Relaxed surfaces of InYSe2 (R-3m)

Miller indices refer to the conventional cell with roughly a = 4.1 Å, c = 22.5 Å. A slab's termination, or an adsorbate's site, needn't be the most stable one. Unless it was free, the lattice is the bulk crystal's, which may come from another functional.

A (0001) slab (4 In, 8 Se and 4 Y atoms), relaxed in r2SCAN+rVV10:
16
Lattice="4.1069 0 0 0 7.1133 0 0 0 30.6491" pbc="T T F"
In 0 0.121 8.034
Se 2.053 5.97 9.833
Se 0 2.343 9.898
Y 0 4.725 11.446
Y 2.053 1.2 11.495
Se 2.053 3.594 13.067
Se 0 7.077 13.101
In 2.053 5.916 15.21
In 0 2.383 15.439
Se 2.053 1.222 17.549
Se 0 4.705 17.582
Y 2.053 3.574 19.203
Y 0 7.098 19.154
Se 0 2.329 20.816
Se 2.053 5.956 20.752
In 2.053 1.065 22.616

A (0001) slab (2 In, 4 Se and 2 Y atoms), relaxed in r2SCAN+rVV10 with the first 3 atoms held:
8
Lattice="4.1069 0 0 -2.0534 3.5566 0 0 0 28.4237" pbc="T T F"
In 0 0 13.099
Se 0 2.371 15.325
Y 2.053 1.186 16.936
Se 0 0 8.068
Y 0 2.371 9.447
Se 2.053 1.186 11.292
Se 0 0 18.666
In 0 2.371 20.642
